Relaxed surfaces of MgAl10O16 (Cm)

Miller indices refer to the conventional cell with roughly a = 9.8 Å, b = 5.7 Å, c = 9.6 Å, beta = 109.9°. A slab's termination, or an adsorbate's site, needn't be the most stable one. Unless it was free, the lattice is the bulk crystal's, which may come from another functional.

A (11-1) slab (30 Al, 3 Mg and 48 O atoms), relaxed in r2SCAN with the first 29 atoms held:
81
Lattice="5.6523 0 0 -0.0387 9.5822 0 0 0 28.0179" pbc="T T F"
Al -0.003 3.353 11.633
Al 2.784 7.962 11.772
Al 5.58 6.537 12.223
Al 2.802 1.713 12.253
O 4.154 7.338 12.739
O 2.754 0.035 12.829
O 1.348 7.411 12.783
O 0.059 0.154 12.948
O 4.329 2.525 12.9
O 1.293 2.55 12.904
O 2.813 4.715 12.918
O -0.016 4.805 12.883
Al 5.638 1.68 14.011
Al 1.43 4.201 13.991
Al 4.195 4.204 13.994
Al 1.4 8.772 14.019
Mg 4.158 8.766 14.024
O -0.012 3.315 15.023
O 1.312 0.915 15.105
O 4.358 0.948 15.147
O 2.815 3.397 15.134
O 2.687 8.197 15.122
O 1.394 5.547 15.223
O 4.23 5.558 15.226
O 0.011 8.161 15.17
Al 2.836 1.664 15.773
Al -0.007 6.482 15.765
Al 2.809 5.017 16.246
Al 5.634 0.044 16.385
Al 2.778 4.916 8.003
Al 5.61 0.142 8.069
O 1.291 5.632 8.199
O 4.225 5.714 8.327
O 5.535 8.074 8.262
O 1.423 0.95 8.397
O 4.175 0.987 8.405
O 2.807 3.27 8.4
O 2.88 8.16 8.431
O 5.62 3.298 8.532
Al 5.626 4.959 9.205
Mg 1.376 7.307 9.231
Al 2.813 0.09 9.318
Al 1.396 2.519 9.304
Al 4.207 2.529 9.326
Al 4.208 7.333 9.254
O 5.553 6.423 10.405
O 2.812 1.758 10.454
O -0.001 1.8 10.598
O 4.289 4.039 10.584
O 1.33 4.07 10.572
O 2.828 6.544 10.557
O 1.499 8.923 10.578
O 4.147 8.877 10.562
Al 0.033 0.068 11.179
Al 2.82 4.908 11.174
Al 5.624 3.307 16.836
Al 2.742 8.103 16.829
O 5.596 1.623 17.414
O 1.472 4.123 17.448
O 4.14 4.149 17.441
O 2.794 6.42 17.445
O 1.242 8.848 17.45
O 4.24 8.902 17.433
O 2.878 1.717 17.561
O -0.022 6.477 17.597
Al 2.807 3.27 18.714
Al 1.393 5.659 18.707
Al 4.231 5.655 18.687
Mg 1.406 0.893 18.784
Al 4.22 0.869 18.762
Al -0.017 8.063 18.775
O 2.82 4.898 19.488
O 5.55 0.033 19.577
O 4.201 2.483 19.639
O 5.631 4.931 19.626
O 4.263 7.199 19.643
O 2.897 0.104 19.736
O 1.37 7.231 19.656
O 1.496 2.571 19.757
Al 0.003 3.277 19.975
Al 2.831 8.04 19.975

A (010) slab (40 Al, 4 Mg and 64 O atoms), relaxed in r2SCAN:
108
Lattice="9.5966 0 0 3.3578 9.1874 0 0 0 25.7263" pbc="T T F"
O 9.183 6.458 6.978
O 7.16 8.378 7.063
O 11.986 8.359 7.208
O 4.428 6.314 7.398
Al 10.462 7.486 7.397
Al 5.904 7.328 7.461
O 3.857 1.529 8.442
O 9.169 4.18 8.438
Al 8.43 5.793 8.411
Al 7.977 9.097 8.435
Mg 8.251 0.683 8.456
Al 3.347 7.467 8.498
O 9.745 8.739 8.527
O 11.367 6.397 8.629
O 10.011 1.687 8.688
O 3.144 4.095 8.739
Al 4.681 5.113 8.737
O 6.604 6.133 8.65
O 5.017 8.427 8.652
Al 2.038 1.051 8.818
Al 10.983 4.625 8.827
O 7.523 1.848 9.843
Al 9.054 2.872 9.848
Al 3.978 2.796 9.864
O 5.463 3.938 9.856
O 9.13 6.436 9.887
O 12.191 8.495 9.913
O 4.206 6.355 9.985
O 7.222 8.602 10.014
Al 5.918 7.348 10.144
Al 10.495 7.566 10.117
O 2.518 1.726 10.406
O 10.563 3.887 10.354
Al 6.638 1.231 11.279
O 4.846 1.725 11.343
O 8.138 3.936 11.331
Al 6.452 4.498 11.336
O 11.297 6.418 11.445
O 9.958 8.656 11.439
Al 3.389 9.164 11.402
Al 3.418 0.446 11.485
O 9.73 1.782 11.511
O 3.318 3.886 11.519
Mg 9.55 5.313 11.472
Al 3.33 5.711 11.47
O 6.444 6.268 11.469
O 5.124 8.523 11.457
Al 1.698 2.85 11.623
O 7.377 1.813 12.731
O 2.589 1.73 12.84
O 5.599 4.016 12.819
O 12.165 8.492 12.834
Al 4.253 2.792 12.853
Al 8.77 2.929 12.854
O 10.486 3.898 12.892
O 4.268 6.324 12.887
Al 5.932 7.385 12.873
Al 10.449 7.523 12.872
O 7.278 8.61 12.907
O 9.056 6.406 12.996
Al 3.376 7.444 14.103
Al 5.096 5.039 14.241
O 11.409 6.376 14.215
O 4.997 8.479 14.207
Mg 7.871 0.719 14.254
Al 1.651 1.117 14.256
O 4.765 1.675 14.257
O 9.618 1.824 14.282
O 3.445 3.929 14.269
O 8.279 4.062 14.287
Al 1.71 4.571 14.324
Al 8.317 5.825 14.448
O 6.525 6.318 14.384
O 9.817 8.53 14.395
Al 8.131 9.091 14.39
O 4.197 6.32 15.32
O 12.242 8.48 15.372
Al 4.239 2.755 15.582
Al 8.816 2.973 15.609
O 2.527 1.761 15.742
O 5.543 4.008 15.713
O 7.452 1.842 15.84
O 10.512 3.901 15.813
O 9.202 6.442 15.883
Al 5.657 7.389 15.863
Al 10.732 7.466 15.878
O 7.142 8.532 15.87
Al 9.304 0.031 16.9
Al 3.717 5.644 16.908
Al 3.002 0.519 16.989
O 11.69 6.281 17.038
O 4.823 8.689 16.988
O 4.925 1.539 17.076
O 9.688 1.804 17.098
O 3.338 3.833 17.074
Al 1.668 2.874 17.228
O 8.066 4.146 17.2
Al 6.751 1.199 17.315
Al 6.298 4.503 17.292
Mg 9.93 5.277 17.27
O 5.535 6.122 17.284
O 10.848 8.774 17.288
O 2.749 1.72 18.328
Al 4.225 2.734 18.265
Al 8.783 2.892 18.329
O 10.307 3.765 18.518
O 7.504 1.864 18.748
O 5.481 3.784 18.663

A (001) slab (20 Al, 2 Mg and 32 O atoms), relaxed in r2SCAN with the first 26 atoms held:
54
Lattice="5.6523 0 0 2.8117 4.9034 0 0 0 31.0933" pbc="T T F"
Al 8.416 4.875 11.626
O 1.478 0.856 12.169
O 4.095 0.868 12.192
O 2.79 3.121 12.192
O 5.616 3.254 12.232
Al 4.232 2.451 13.376
Al 6.997 2.455 13.378
Al 5.611 4.849 13.378
O 5.615 1.616 14.224
O 4.195 4.067 14.224
O 7.032 4.074 14.233
O 2.786 1.614 14.32
Al 8.447 4.894 14.92
Al 2.73 1.581 16.173
O 0.001 0.001 16.701
O 6.956 2.338 16.751
O 4.15 2.404 16.806
O 5.488 4.871 16.751
Al 5.585 1.64 17.666
Al 4.202 4.029 17.666
Mg 6.959 4.032 17.659
O 1.264 0.732 18.92
O 4.309 0.783 18.937
O 5.518 3.196 18.865
O 2.823 3.349 18.937
Al 2.787 1.615 19.398
Al 5.545 3.212 7.346
O 5.523 1.561 7.631
O 4.102 4.014 7.631
O 6.988 4.048 7.73
O 2.855 1.654 7.828
Mg 1.349 0.781 8.597
Al 4.197 0.783 8.58
Al 2.767 3.252 8.58
O 8.355 4.84 9.827
O 2.848 0.068 9.945
O 1.476 2.437 9.945
O 4.152 2.405 9.936
Al 5.64 3.267 10.418
Al 2.792 1.618 10.945
Al 8.404 4.869 19.999
Al 5.569 3.226 20.579
O 5.597 1.515 21.224
O 4.098 4.102 21.224
O 7.062 4.091 21.2
O 2.767 1.603 21.309
Al 1.352 0.783 22.426
Al 4.182 0.785 22.423
Al 2.761 3.237 22.423
O 8.402 4.867 23.235
O 2.771 0.013 23.36
O 1.39 2.397 23.36
O 4.138 2.398 23.358
Al 5.59 3.238 23.65

A (111) slab (30 Al, 3 Mg and 48 O atoms), relaxed in r2SCAN with the first 29 atoms held:
81
Lattice="5.6523 0 0 -0.0098 11.1448 0 0 0 26.2351" pbc="T T F"
Al 2.834 2.698 11.144
Al 2.826 8.248 11.126
O 2.813 1.179 12.05
O 5.637 1.258 12.104
Mg 1.346 5.42 12.058
Al 4.24 5.428 12.06
O 5.556 6.887 12.092
O 5.631 9.796 12.071
Al 1.43 0.002 12.226
Al 4.195 0.001 12.23
O 2.851 4.132 12.2
O 5.527 4.193 12.202
O 2.805 9.749 12.202
O 2.861 6.856 12.257
Al 5.58 2.776 13.168
Al 5.604 8.306 13.157
O 1.384 10.882 14.032
O 4.22 10.886 14.043
O 4.154 2.798 14.12
Al 2.784 3.949 14.094
O 1.507 5.481 14.147
O 4.114 5.497 14.097
Al 2.787 6.832 14.117
O 1.348 2.803 14.205
O 1.478 8.225 14.192
O 4.095 8.237 14.215
Al 2.799 9.739 14.166
Al 5.638 5.365 15.091
Al 5.636 10.959 15.109
O 0.323 3.85 7.918
O 2.471 1.361 7.985
O 2.727 7.217 7.972
Mg 4.213 8.445 8.048
O 2.822 10.018 8.049
O 3.047 4.2 8.224
O 0.024 7.169 8.243
O 0.213 9.687 8.189
Al 1.294 0.005 8.342
O 5.471 1.072 8.292
Al 1.381 8.289 8.287
Al 1.736 2.989 8.35
Al 3.86 0.349 8.53
Al 2.645 5.758 8.945
Al 4.673 4.026 8.983
O 4.245 5.558 10.025
Al 5.613 6.864 10.045
O 1.424 2.638 10.086
O 4.283 2.684 10.095
O 1.376 5.755 10.098
O 4.322 8.34 10.145
O 1.334 8.398 10.143
Al 0.007 1.477 10.231
O 1.176 11.102 10.198
O 4.333 11.089 10.234
Al 5.599 9.704 10.259
Mg 4.172 2.548 16.04
O 2.789 6.892 16.015
O 5.618 9.44 15.95
Al 1.395 2.586 16.074
O 2.712 4.053 16.055
O 5.616 6.892 16.1
O 2.782 9.453 16.086
O 0.019 1.201 16.172
O 0.006 3.947 16.171
Al 1.345 8.249 16.164
Al 4.229 8.257 16.174
O 2.683 1.404 16.292
Al 2.756 5.454 17.234
Al 5.593 0.909 18.019
Al 2.782 1.291 18.04
Al 5.589 3.992 18.011
Al 5.601 6.91 18.027
O 1.379 8.22 17.967
O 4.202 8.19 17.972
Al 2.756 9.653 18.01
O 1.208 2.545 18.072
O 1.181 5.444 18.143
O 4.346 5.408 18.104
O 4.378 2.447 18.205
O 4.014 11.066 18.298
O 1.5 11.119 18.39

A (100) slab (60 Al, 6 Mg and 96 O atoms), relaxed in r2SCAN with the first 58 atoms held:
162
Lattice="11.1448 0 0 5.3821 9.7591 0 0 0 27.9386" pbc="T T F"
Mg 5.736 3.387 11.591
Mg 13.999 8.266 11.591
Al 11.154 3.296 11.754
Al 8.273 8.175 11.754
Al 0.196 0.116 12.266
Al 5.79 0.129 12.253
Al 2.909 5.008 12.253
Al 8.459 4.995 12.266
O 8.353 1.642 12.843
O 11.419 1.808 12.776
O 9.978 4.246 12.776
O 5.471 6.521 12.843
O 8.537 6.687 12.776
O 7.097 9.126 12.776
O 2.931 1.731 12.944
O 5.675 1.783 12.94
O 4.302 4.109 12.94
O 7.025 4.148 12.897
O 12.553 4.122 12.864
O 11.194 6.61 12.944
O 13.939 6.662 12.94
O 9.671 9.001 12.864
O 12.565 8.988 12.94
O 15.288 9.028 12.897
Al 8.612 0.192 13.945
Al 7.208 2.569 13.945
Al 5.731 5.071 13.945
Al 4.327 7.449 13.945
Al 2.894 0.024 14.004
Al 1.419 2.522 14.004
Al 4.326 2.554 13.963
Al 11.157 4.904 14.004
Al 9.682 7.402 14.004
Al 12.589 7.434 13.963
O 7.154 0.934 15.034
O 5.661 3.343 15.029
O 4.272 5.813 15.034
O 13.925 8.222 15.029
O 9.848 0.825 15.073
O 1.639 0.968 15.102
O 4.245 0.995 15.084
O 2.922 3.237 15.084
O 8.36 3.346 15.073
O 11.417 3.451 15.088
O 6.967 5.705 15.073
O 9.902 5.847 15.102
O 12.509 5.875 15.084
O 11.185 8.116 15.084
O 5.479 8.225 15.073
O 8.536 8.331 15.088
Al 0.12 0.071 15.678
Al 5.735 0.096 15.695
Al 2.854 4.976 15.695
Al 8.384 4.95 15.678
Mg 8.622 1.801 16.185
Mg 5.741 6.68 16.185
Al 2.895 1.71 16.347
Al 11.159 6.589 16.347
Al 8.53 1.747 8.079
Al 2.988 1.764 8.108
Al 5.649 6.626 8.079
Al 11.251 6.644 8.108
O 4.41 0.873 8.316
O 7.082 0.891 8.274
O 9.995 0.914 8.299
O 2.894 3.44 8.316
O 8.509 3.432 8.299
O 4.201 5.771 8.274
O 7.114 5.794 8.299
O 12.674 5.752 8.316
O 5.627 8.311 8.299
O 11.157 8.32 8.316
O 1.548 0.914 8.369
O 5.689 3.359 8.423
O 9.812 5.794 8.369
O 13.952 8.239 8.423
O 11.264 3.361 8.482
O 8.382 8.24 8.482
Al 5.741 1.742 9.245
Al 4.298 4.186 9.245
Al 7.084 4.183 9.222
Al 14.004 6.622 9.245
Al 12.561 9.065 9.245
Al 15.348 9.063 9.222
Al 11.318 1.743 9.282
Al 9.874 4.19 9.282
Al 12.647 4.178 9.298
Al 8.437 6.623 9.282
Al 6.992 9.069 9.282
Al 9.766 9.057 9.298
O 0.177 0.105 10.386
O 5.776 0.12 10.406
O 8.549 0.091 10.386
O 4.304 2.542 10.416
O 7.089 2.563 10.386
O 2.894 5 10.406
O 5.668 4.97 10.386
O 8.44 4.984 10.386
O 4.208 7.443 10.386
O 12.568 7.421 10.416
O 2.978 0.012 10.519
O 1.448 2.602 10.519
O 9.944 2.582 10.521
O 11.241 4.892 10.519
O 7.063 7.461 10.521
O 9.712 7.481 10.519
Al 8.484 1.719 11.127
Al 5.603 6.599 11.127
Al 2.901 1.713 11.169
Al 11.164 6.592 11.169
Al 5.726 3.381 16.842
Al 13.989 8.261 16.842
Al 11.294 3.379 16.864
Al 8.413 8.258 16.864
O 4.243 2.506 17.347
O 12.507 7.385 17.347
O 8.503 0.149 17.445
O 3.023 0.203 17.363
O 1.637 2.549 17.363
O 7.118 2.494 17.445
O 5.621 5.028 17.445
O 11.287 5.082 17.363
O 4.236 7.374 17.445
O 9.901 7.429 17.363
O 0.11 0.065 17.497
O 5.728 0.092 17.491
O 9.899 2.555 17.502
O 8.373 4.944 17.497
O 2.846 4.971 17.491
O 7.017 7.434 17.502
Al 7.127 0.918 18.597
Al 4.246 5.798 18.597
Al 4.31 0.896 18.69
Al 9.897 0.908 18.691
Al 2.866 3.342 18.69
Al 8.456 3.348 18.691
Al 7.015 5.788 18.691
Al 12.574 5.776 18.69
Al 5.575 8.227 18.691
Al 11.13 8.221 18.69
Mg 1.511 0.892 18.79
Mg 9.775 5.772 18.79
O 8.468 1.71 19.448
O 5.587 6.589 19.448
O 3.036 1.793 19.514
O 12.602 4.151 19.548
O 11.299 6.672 19.514
O 9.721 9.031 19.548
O 5.713 1.649 19.567
O 4.202 4.206 19.567
O 7.06 4.169 19.597
O 13.976 6.528 19.567
O 15.323 9.048 19.597
O 12.466 9.086 19.567
O 11.175 1.655 19.745
O 9.727 4.107 19.745
O 8.294 6.534 19.745
O 6.845 8.987 19.745
Al 5.625 3.322 19.858
Al 13.889 8.201 19.858
Al 11.172 3.307 19.972
Al 8.291 8.186 19.972
